Relaxed structures from a DFT study of the reaction N-H* + HfCl4 → N-HfCl3* + HCl (first ligand exchange) on θ-TaN(0001), with a full layer of NH in the places of the next N

They can include metastable forms and reference structures, such as a clean host or a free molecule. Learned potentials proposed many of the starting structures, and made any amorphous part.

A slab (H12N48Ta48), relaxed in r2SCAN+rVV10 with the first 36 atoms held:
108
Lattice="10.1499 0 0 -5.0749 8.79 0 0 0 30" pbc="T T F"
Ta 0 0 6
Ta 5.075 0 6
Ta 2.537 1.465 6
Ta 7.612 1.465 6
Ta 0 2.93 6
Ta 5.075 2.93 6
Ta -2.537 4.395 6
Ta 2.537 4.395 6
Ta 0 5.86 6
Ta 5.075 5.86 6
Ta -2.537 7.325 6
Ta 2.537 7.325 6
N 3.383 0 7.44
N 8.458 0 7.44
N 0.846 1.465 7.44
N 5.921 1.465 7.44
N -1.692 2.93 7.44
N 3.383 2.93 7.44
N 0.846 4.395 7.44
N 5.921 4.395 7.44
N -1.692 5.86 7.44
N 3.383 5.86 7.44
N -4.229 7.325 7.44
N 0.846 7.325 7.44
Ta 0 0 8.88
Ta 5.075 0 8.88
Ta 2.537 1.465 8.88
Ta 7.612 1.465 8.88
Ta 0 2.93 8.88
Ta 5.075 2.93 8.88
Ta -2.537 4.395 8.88
Ta 2.537 4.395 8.88
Ta 0 5.86 8.88
Ta 5.075 5.86 8.88
Ta -2.537 7.325 8.88
Ta 2.537 7.325 8.88
N 3.383 0 10.314
N 8.458 0 10.313
N 0.846 1.465 10.313
N 5.921 1.465 10.313
N -1.692 2.93 10.313
N 3.383 2.93 10.314
N 0.846 4.395 10.314
N 5.921 4.395 10.313
N -1.692 5.86 10.313
N 3.383 5.86 10.314
N -4.229 7.325 10.313
N 0.846 7.325 10.313
Ta 0 0 11.77
Ta 5.075 0 11.77
Ta 2.537 1.465 11.77
Ta 7.612 1.465 11.77
Ta 0 2.93 11.77
Ta 5.075 2.93 11.77
Ta -2.537 4.395 11.77
Ta 2.538 4.395 11.77
Ta 0 5.86 11.77
Ta 5.075 5.86 11.77
Ta -2.537 7.325 11.77
Ta 2.538 7.325 11.77
N 3.384 0 13.174
N 8.458 0 13.174
N 0.845 1.465 13.174
N 5.92 1.465 13.174
N -1.692 2.93 13.174
N 3.384 2.929 13.174
N 0.846 4.395 13.174
N 5.921 4.396 13.174
N -1.692 5.86 13.174
N 3.384 5.86 13.174
N -4.229 7.326 13.174
N 0.846 7.325 13.174
Ta 5.076 0 14.637
Ta 10.148 0 14.637
Ta 2.536 1.465 14.637
Ta 7.612 1.465 14.637
Ta 0 2.93 14.637
Ta 5.075 2.932 14.637
Ta -2.537 4.394 14.637
Ta 2.537 4.395 14.638
Ta 0 5.86 14.637
Ta 5.076 5.862 14.637
Ta -2.536 7.325 14.638
Ta 2.538 7.324 14.637
N 3.383 0.002 15.87
N 8.458 0.001 15.87
N 0.847 1.464 15.87
N 5.92 1.465 15.87
N -1.692 2.93 15.87
N 3.384 2.929 15.869
N 0.846 4.394 15.87
N 5.921 4.395 15.87
N -1.691 5.86 15.87
N 3.384 5.86 15.87
N -4.229 7.325 15.87
N 0.845 7.324 15.87
H 3.384 0.002 16.881
H 8.457 0 16.882
H 0.848 1.463 16.882
H 5.917 1.465 16.882
H 3.385 2.925 16.881
H 8.457 2.928 16.882
H 0.846 4.394 16.882
H 5.92 4.394 16.882
H -1.695 5.86 16.882
H 3.385 5.858 16.882
H -4.227 7.326 16.882
H 0.845 7.327 16.881

A slab (Cl4H12HfN48Ta48, net moment 0.2 μB), relaxed in r2SCAN+rVV10 with the first 36 atoms held:
113
Lattice="10.1499 0 0 -5.0749 8.79 0 0 0 30" pbc="T T F"
Ta 0 0 6
Ta 5.075 0 6
Ta 2.537 1.465 6
Ta 7.612 1.465 6
Ta 0 2.93 6
Ta 5.075 2.93 6
Ta -2.537 4.395 6
Ta 2.537 4.395 6
Ta 0 5.86 6
Ta 5.075 5.86 6
Ta -2.537 7.325 6
Ta 2.537 7.325 6
N 3.383 0 7.44
N 8.458 0 7.44
N 0.846 1.465 7.44
N 5.921 1.465 7.44
N -1.692 2.93 7.44
N 3.383 2.93 7.44
N 0.846 4.395 7.44
N 5.921 4.395 7.44
N -1.692 5.86 7.44
N 3.383 5.86 7.44
N -4.229 7.325 7.44
N 0.846 7.325 7.44
Ta 0 0 8.88
Ta 5.075 0 8.88
Ta 2.537 1.465 8.88
Ta 7.612 1.465 8.88
Ta 0 2.93 8.88
Ta 5.075 2.93 8.88
Ta -2.537 4.395 8.88
Ta 2.537 4.395 8.88
Ta 0 5.86 8.88
Ta 5.075 5.86 8.88
Ta -2.537 7.325 8.88
Ta 2.537 7.325 8.88
N 8.457 0 10.314
N 0.846 1.465 10.312
N 5.921 1.464 10.315
N -1.692 2.93 10.315
N 3.383 2.929 10.312
N 0.845 4.396 10.313
N 5.921 4.396 10.314
N -1.692 5.861 10.315
N 3.383 5.86 10.315
N -4.229 7.324 10.315
N 0.845 7.326 10.315
N -1.691 8.789 10.316
Ta 0 0.001 11.768
Ta 5.076 0.003 11.769
Ta 2.537 1.466 11.77
Ta 7.616 1.467 11.769
Ta 0.004 2.929 11.768
Ta 5.074 2.93 11.768
Ta -2.537 4.395 11.77
Ta 2.536 4.391 11.769
Ta 0 5.861 11.769
Ta 5.072 5.857 11.769
Ta -2.54 7.326 11.769
Ta 2.537 7.324 11.77
N 3.38 0.007 13.178
N 0.852 1.463 13.174
N 5.922 1.475 13.173
N -1.684 2.932 13.173
N 3.382 2.924 13.174
N 0.844 4.397 13.174
N 5.918 4.387 13.176
N -1.691 5.86 13.174
N 3.378 5.854 13.173
N 0.846 7.324 13.174
N 5.911 7.329 13.173
N 3.391 8.789 13.176
Ta 0.001 0 14.626
Ta 5.07 0.025 14.642
Ta 7.636 1.488 14.646
Ta 0.013 2.927 14.641
Ta 5.075 2.929 14.626
Ta 2.533 4.382 14.642
Ta 7.621 4.379 14.644
Ta 0.006 5.85 14.635
Ta 5.043 5.851 14.646
Ta -2.557 7.342 14.641
Ta 2.548 7.309 14.645
Ta 2.547 1.448 14.654
N 8.449 0.001 15.868
N 5.932 1.457 15.852
N -1.693 2.94 15.853
N 0.837 4.41 15.874
N 5.924 4.404 15.867
N -1.697 5.875 15.858
N 3.376 5.866 15.854
N 0.835 7.337 15.858
N 5.923 7.311 15.851
N -1.669 8.751 15.866
N 0.876 1.518 15.98
N 3.322 2.931 15.98
H 0.435 0.932 16.709
H 4.05 3.019 16.709
H 5.877 1.425 16.867
H -1.607 2.938 16.87
H 5.962 4.429 16.881
H 0.727 4.598 16.869
H 3.333 5.79 16.87
H -1.696 5.888 16.873
H -4.171 7.345 16.866
H 0.824 7.342 16.873
H -1.624 8.673 16.88
H 3.333 8.77 16.881
Hf 2.01 2.378 17.754
Cl 1.464 0.142 18.653
Cl 4.221 1.737 18.654
Cl -0.188 2.965 18.67
Cl 2.595 4.575 18.671

A slab (Cl4H12HfN48Ta48, net moment 0.3 μB), relaxed in r2SCAN+rVV10 with the first 36 atoms held:
113
Lattice="10.1499 0 0 -5.0749 8.79 0 0 0 30" pbc="T T F"
Ta 0 0 6
Ta 5.075 0 6
Ta 2.537 1.465 6
Ta 7.612 1.465 6
Ta 0 2.93 6
Ta 5.075 2.93 6
Ta -2.537 4.395 6
Ta 2.537 4.395 6
Ta 0 5.86 6
Ta 5.075 5.86 6
Ta -2.537 7.325 6
Ta 2.537 7.325 6
N 3.383 0 7.44
N 8.458 0 7.44
N 0.846 1.465 7.44
N 5.921 1.465 7.44
N -1.692 2.93 7.44
N 3.383 2.93 7.44
N 0.846 4.395 7.44
N 5.921 4.395 7.44
N -1.692 5.86 7.44
N 3.383 5.86 7.44
N -4.229 7.325 7.44
N 0.846 7.325 7.44
Ta 0 0 8.88
Ta 5.075 0 8.88
Ta 2.537 1.465 8.88
Ta 7.612 1.465 8.88
Ta 0 2.93 8.88
Ta 5.075 2.93 8.88
Ta -2.537 4.395 8.88
Ta 2.537 4.395 8.88
Ta 0 5.86 8.88
Ta 5.075 5.86 8.88
Ta -2.537 7.325 8.88
Ta 2.537 7.325 8.88
N 3.383 0 10.314
N 8.458 0 10.314
N 0.846 1.465 10.315
N 5.921 1.465 10.314
N -1.692 2.93 10.314
N 3.383 2.93 10.314
N 0.846 4.395 10.314
N 5.921 4.395 10.315
N -1.691 5.86 10.314
N 3.383 5.86 10.314
N -4.229 7.325 10.314
N 0.846 7.325 10.315
Ta 0 0 11.769
Ta 5.075 0.001 11.769
Ta 2.537 1.465 11.769
Ta 7.612 1.465 11.771
Ta 0 2.93 11.769
Ta 5.075 2.93 11.769
Ta -2.537 4.395 11.769
Ta 2.538 4.395 11.772
Ta 0 5.86 11.769
Ta 5.075 5.86 11.769
Ta -2.538 7.325 11.77
Ta 2.537 7.325 11.769
N 8.455 0.003 13.175
N 0.846 1.464 13.171
N 5.925 1.466 13.175
N 3.381 2.934 13.176
N 8.456 2.926 13.175
N 0.851 4.395 13.176
N 5.921 4.395 13.171
N -1.693 5.865 13.174
N 3.381 5.855 13.176
N -4.225 7.325 13.174
N 0.845 7.327 13.172
N -1.694 8.786 13.174
Ta 0.005 0.01 14.637
Ta 2.522 1.465 14.635
Ta 7.612 1.465 14.642
Ta 0.007 2.916 14.636
Ta 5.083 2.944 14.636
Ta 2.538 4.395 14.648
Ta 7.601 4.395 14.636
Ta 5.083 5.847 14.634
Ta 0.008 5.874 14.634
Ta -2.537 7.325 14.641
Ta 2.522 7.325 14.636
Ta 0.006 8.781 14.637
N 3.389 0.012 15.868
N 0.845 1.461 15.865
N 5.907 1.466 15.87
N -1.685 2.941 15.869
N 3.39 2.913 15.868
N 0.828 4.397 15.868
N 5.925 4.396 15.865
N -1.684 5.849 15.868
N 3.395 5.873 15.868
N 0.843 7.327 15.865
N 5.909 7.325 15.868
N 3.388 8.779 15.869
H 3.399 0.029 16.881
H 0.849 1.458 16.875
H 5.885 1.467 16.882
H 3.429 2.856 16.877
H -1.674 2.957 16.881
H 0.759 4.393 16.877
H 5.923 4.399 16.875
H -1.674 5.831 16.88
H 3.425 5.934 16.877
H 0.839 7.325 16.875
H 5.888 7.324 16.88
H 3.398 8.759 16.882
Cl 0.877 2.955 19.193
Cl 4.606 3.675 19.194
Cl 2.117 6.545 19.192
Hf 2.533 4.392 19.915
Cl 2.532 4.393 22.214

A slab (Cl3H11HfN48Ta48, net moment 0.8 μB), relaxed in r2SCAN+rVV10 with the first 36 atoms held:
111
Lattice="10.1499 0 0 -5.0749 8.79 0 0 0 30" pbc="T T F"
Ta 0 0 6
Ta 5.075 0 6
Ta 2.537 1.465 6
Ta 7.612 1.465 6
Ta 0 2.93 6
Ta 5.075 2.93 6
Ta -2.537 4.395 6
Ta 2.537 4.395 6
Ta 0 5.86 6
Ta 5.075 5.86 6
Ta -2.537 7.325 6
Ta 2.537 7.325 6
N 3.383 0 7.44
N 8.458 0 7.44
N 0.846 1.465 7.44
N 5.921 1.465 7.44
N -1.692 2.93 7.44
N 3.383 2.93 7.44
N 0.846 4.395 7.44
N 5.921 4.395 7.44
N -1.692 5.86 7.44
N 3.383 5.86 7.44
N -4.229 7.325 7.44
N 0.846 7.325 7.44
Ta 0 0 8.88
Ta 5.075 0 8.88
Ta 2.537 1.465 8.88
Ta 7.612 1.465 8.88
Ta 0 2.93 8.88
Ta 5.075 2.93 8.88
Ta -2.537 4.395 8.88
Ta 2.537 4.395 8.88
Ta 0 5.86 8.88
Ta 5.075 5.86 8.88
Ta -2.537 7.325 8.88
Ta 2.537 7.325 8.88
N 3.384 0.001 10.314
N 0.846 1.466 10.314
N 5.921 1.464 10.314
N -1.69 2.929 10.314
N 3.382 2.931 10.315
N 0.847 4.395 10.317
N 5.919 4.395 10.311
N -1.691 5.86 10.312
N 3.382 5.86 10.317
N 0.847 7.325 10.316
N 5.919 7.325 10.311
N 3.383 8.789 10.315
Ta 0.001 0 11.769
Ta 2.537 1.464 11.767
Ta 7.612 1.466 11.768
Ta 0 2.933 11.77
Ta 5.076 2.93 11.769
Ta -2.539 4.396 11.763
Ta 2.539 4.396 11.773
Ta 0 5.86 11.773
Ta 5.077 5.86 11.77
Ta -2.539 7.324 11.763
Ta 2.539 7.325 11.773
Ta 0 8.787 11.77
N 8.466 0 13.177
N 0.839 1.462 13.175
N 5.915 1.468 13.175
N -1.692 2.935 13.168
N 3.391 2.931 13.176
N 0.84 4.403 13.182
N 5.922 4.395 13.173
N -1.695 5.861 13.16
N 3.394 5.86 13.183
N -4.228 7.325 13.174
N 0.84 7.318 13.182
N -1.692 8.785 13.168
Ta 0.003 0.002 14.631
Ta 2.547 1.448 14.637
Ta 7.622 1.482 14.637
Ta -0.02 2.938 14.642
Ta 5.079 2.929 14.63
Ta -2.537 4.397 14.636
Ta 5.07 5.86 14.649
Ta -2.537 7.324 14.636
Ta -0.02 8.783 14.641
Ta 2.563 4.396 14.651
Ta -0.049 5.86 14.671
Ta 2.563 7.323 14.651
N 3.391 0.025 15.844
N 8.466 2.906 15.844
N 0.859 1.477 15.864
N 5.934 1.452 15.863
N 3.38 2.931 15.865
N 0.866 4.387 15.866
N -1.695 5.86 15.891
N 3.361 5.859 15.862
N 0.867 7.333 15.866
N 3.377 8.789 15.866
N 5.95 4.419 15.97
N -4.2 7.301 15.97
H 5.615 3.942 16.813
H 5.612 7.777 16.812
H 5.952 1.412 16.876
H 0.875 1.517 16.877
H 3.329 2.934 16.877
H -1.703 2.956 16.861
H 0.851 4.399 16.88
H 3.43 5.861 16.88
H 0.852 7.319 16.88
H -1.702 8.762 16.861
H 3.324 8.784 16.879
Hf -3.128 5.861 17.404
Cl -2.228 4.06 18.735
Cl 4.883 5.876 18.679
Cl -2.218 7.656 18.736

A slab (Cl3H11HfN48Ta48, net moment 0.6 μB), relaxed in r2SCAN+rVV10 with the first 36 atoms held:
111
Lattice="10.1499 0 0 -5.0749 8.79 0 0 0 30" pbc="T T F"
Ta 0 0 6
Ta 5.075 0 6
Ta 2.537 1.465 6
Ta 7.612 1.465 6
Ta 0 2.93 6
Ta 5.075 2.93 6
Ta -2.537 4.395 6
Ta 2.537 4.395 6
Ta 0 5.86 6
Ta 5.075 5.86 6
Ta -2.537 7.325 6
Ta 2.537 7.325 6
N 3.383 0 7.44
N 8.458 0 7.44
N 0.846 1.465 7.44
N 5.921 1.465 7.44
N -1.692 2.93 7.44
N 3.383 2.93 7.44
N 0.846 4.395 7.44
N 5.921 4.395 7.44
N -1.692 5.86 7.44
N 3.383 5.86 7.44
N -4.229 7.325 7.44
N 0.846 7.325 7.44
Ta 0 0 8.88
Ta 5.075 0 8.88
Ta 2.537 1.465 8.88
Ta 7.612 1.465 8.88
Ta 0 2.93 8.88
Ta 5.075 2.93 8.88
Ta -2.537 4.395 8.88
Ta 2.537 4.395 8.88
Ta 0 5.86 8.88
Ta 5.075 5.86 8.88
Ta -2.537 7.325 8.88
Ta 2.537 7.325 8.88
N 3.384 0.001 10.312
N 8.457 0.001 10.315
N 0.844 1.465 10.313
N 5.921 1.466 10.317
N 3.385 2.93 10.315
N 8.458 2.929 10.316
N 0.847 4.394 10.314
N 5.921 4.394 10.316
N -1.692 5.859 10.311
N 3.384 5.859 10.314
N 0.846 7.326 10.311
N 5.919 7.325 10.314
Ta 0.001 0 11.767
Ta 2.537 1.465 11.769
Ta 7.612 1.464 11.772
Ta -0.002 2.932 11.77
Ta 5.075 2.929 11.773
Ta -2.537 4.395 11.773
Ta 2.537 4.396 11.768
Ta 0 5.862 11.763
Ta 5.078 5.859 11.769
Ta -2.536 7.326 11.763
Ta 2.537 7.324 11.768
Ta -0.001 8.788 11.77
N 3.383 -0.001 13.174
N 0.851 1.469 13.175
N 5.916 1.456 13.183
N -1.696 2.939 13.182
N 3.38 2.923 13.177
N 0.842 4.398 13.168
N 5.931 4.397 13.182
N -1.69 5.863 13.16
N 3.384 5.866 13.175
N -4.224 7.324 13.168
N 0.845 7.325 13.174
N 3.379 8.783 13.176
Ta 5.078 0.004 14.649
Ta 2.535 1.463 14.631
Ta 0.003 2.952 14.641
Ta 2.519 4.396 14.638
Ta -0.001 5.86 14.636
Ta 5.093 5.874 14.641
Ta -2.536 7.325 14.637
Ta 2.537 7.321 14.63
Ta -5.065 8.774 14.637
Ta 7.598 1.444 14.65
Ta 5.064 2.907 14.65
Ta -2.513 4.438 14.67
N 0.863 4.376 15.844
N 5.896 7.331 15.843
N 8.459 0.005 15.866
N 0.828 1.46 15.864
N 5.931 1.484 15.862
N 3.387 2.934 15.866
N 8.455 2.908 15.865
N 5.903 4.381 15.865
N 3.388 5.842 15.863
N -1.69 5.864 15.891
N 0.812 7.311 15.97
N -1.686 8.754 15.97
H 3.145 0.494 16.812
H 1.388 7.37 16.815
H 8.481 0.053 16.878
H 5.896 1.424 16.88
H 0.784 1.465 16.877
H 8.451 2.927 16.879
H 3.416 2.977 16.879
H 0.829 4.416 16.861
H 5.921 4.387 16.879
H 3.414 5.808 16.876
H -4.202 7.322 16.861
Hf -0.974 7.103 17.404
Cl 5.176 0.162 18.68
Cl 0.129 5.42 18.737
Cl -2.983 7.223 18.736

A slab (Cl3H11HfN48Ta48, net moment 0.8 μB), relaxed in r2SCAN+rVV10 with the first 36 atoms held:
111
Lattice="10.1499 0 0 -5.0749 8.79 0 0 0 30" pbc="T T F"
Ta 0 0 6
Ta 5.075 0 6
Ta 2.537 1.465 6
Ta 7.612 1.465 6
Ta 0 2.93 6
Ta 5.075 2.93 6
Ta -2.537 4.395 6
Ta 2.537 4.395 6
Ta 0 5.86 6
Ta 5.075 5.86 6
Ta -2.537 7.325 6
Ta 2.537 7.325 6
N 3.383 0 7.44
N 8.458 0 7.44
N 0.846 1.465 7.44
N 5.921 1.465 7.44
N -1.692 2.93 7.44
N 3.383 2.93 7.44
N 0.846 4.395 7.44
N 5.921 4.395 7.44
N -1.692 5.86 7.44
N 3.383 5.86 7.44
N -4.229 7.325 7.44
N 0.846 7.325 7.44
Ta 0 0 8.88
Ta 5.075 0 8.88
Ta 2.537 1.465 8.88
Ta 7.612 1.465 8.88
Ta 0 2.93 8.88
Ta 5.075 2.93 8.88
Ta -2.537 4.395 8.88
Ta 2.537 4.395 8.88
Ta 0 5.86 8.88
Ta 5.075 5.86 8.88
Ta -2.537 7.325 8.88
Ta 2.537 7.325 8.88
N 8.457 0.001 10.314
N 0.844 1.465 10.311
N 5.922 1.466 10.317
N 3.384 2.93 10.312
N 8.457 2.93 10.317
N 0.845 4.395 10.312
N 5.922 4.394 10.316
N -1.692 5.859 10.315
N 3.384 5.861 10.314
N -4.228 7.324 10.314
N 0.846 7.326 10.314
N -1.69 8.788 10.315
Ta 0.001 0 11.768
Ta 5.075 0.003 11.77
Ta 2.536 1.466 11.763
Ta 7.614 1.465 11.773
Ta 0.003 2.93 11.77
Ta 5.075 2.93 11.773
Ta -2.536 4.395 11.773
Ta 2.536 4.394 11.763
Ta 0.001 5.86 11.769
Ta 5.075 5.857 11.77
Ta -2.538 7.326 11.767
Ta 2.537 7.324 11.767
N 3.383 0.005 13.167
N 8.466 0 13.177
N 0.846 1.465 13.173
N 5.915 1.473 13.182
N -1.681 2.93 13.182
N 3.381 2.93 13.159
N 0.846 4.394 13.173
N 5.915 4.388 13.182
N -1.684 5.859 13.176
N 3.383 5.855 13.167
N 0.84 7.322 13.175
N 5.914 7.328 13.175
Ta 5.055 0.007 14.641
Ta 2.538 1.467 14.635
Ta -0.005 2.93 14.65
Ta 2.538 4.394 14.636
Ta 0.003 5.861 14.631
Ta 5.055 5.853 14.642
Ta -2.527 7.342 14.637
Ta 2.547 7.308 14.637
Ta -5.072 8.789 14.631
Ta 7.638 1.466 14.651
Ta 5.026 2.93 14.672
Ta -2.512 4.393 14.65
N 3.392 5.884 15.844
N -1.684 8.766 15.843
N 8.452 0.002 15.867
N 5.941 1.456 15.866
N 3.379 2.93 15.89
N 8.436 2.93 15.862
N 5.941 4.403 15.866
N -1.698 5.859 15.867
N -4.215 7.312 15.864
N 0.86 7.337 15.863
N 0.878 1.488 15.97
N 0.874 4.37 15.972
H 0.537 1.011 16.81
H 0.544 4.855 16.812
H 3.378 0.03 16.86
H 8.4 0.007 16.879
H 5.923 1.469 16.88
H -1.645 2.925 16.88
H 5.927 4.388 16.88
H 3.368 5.835 16.861
H -1.751 5.856 16.879
H -4.198 7.27 16.877
H 0.877 7.38 16.876
Hf 1.945 2.929 17.403
Cl 2.896 1.153 18.733
Cl -0.191 2.865 18.681
Cl 2.784 4.761 18.733
